Relaxed crystal structures

BaSn3S4 (Cm), relaxed in r2SCAN+rVV10:
{"group": "Cm", "cell": {"a": 12.124, "b": 8.415, "c": 4.285, "beta": 73.81}, "sites": [["Ba", "2a", 0, 0, 0], ["Sn", "2a", 0.4578, 0, 0.1143], ["Sn", "4b", 0.2211, 0.2698, 0.6492], ["S", "2a", 0.2259, 0, 0.2728], ["S", "2a", 0.7288, 0, 0.2345], ["S", "4b", -0.0653, 0.2609, 0.5503]]}

CaSn3S4 (Cm), relaxed in r2SCAN+rVV10:
{"group": "Cm", "cell": {"a": 11.751, "b": 8.158, "c": 4.108, "beta": 73.55}, "sites": [["Ca", "2a", 0, 0, 0], ["Sn", "2a", 0.4808, 0, 0.0649], ["Sn", "4b", 0.2316, 0.2637, 0.6473], ["S", "2a", 0.2425, 0, 0.2228], ["S", "2a", 0.7487, 0, 0.2028], ["S", "4b", -0.0437, 0.2437, 0.5193]]}

SnS (P21/m), relaxed in r2SCAN+rVV10:
{"group": "P2_1/m", "cell": {"a": 4.256, "b": 4.014, "c": 5.972, "beta": 108.23}, "sites": [["Sn", "2e", 0.2138, 0.25, 0.2391], ["S", "2e", 0.3462, 0.25, 0.6988]]}

SrPb3S4 (Cmmm), relaxed in r2SCAN+rVV10:
{"group": "Cmmm", "cell": {"a": 8.443, "b": 11.929, "c": 4.216}, "sites": [["Sr", "2a", 0, 0, 0], ["Pb", "2b", 0.5, 0, 0], ["Pb", "4f", 0.25, 0.25, 0.5], ["S", "4i", 0, 0.2493, 0], ["S", "4h", 0.2486, 0, 0.5]]}
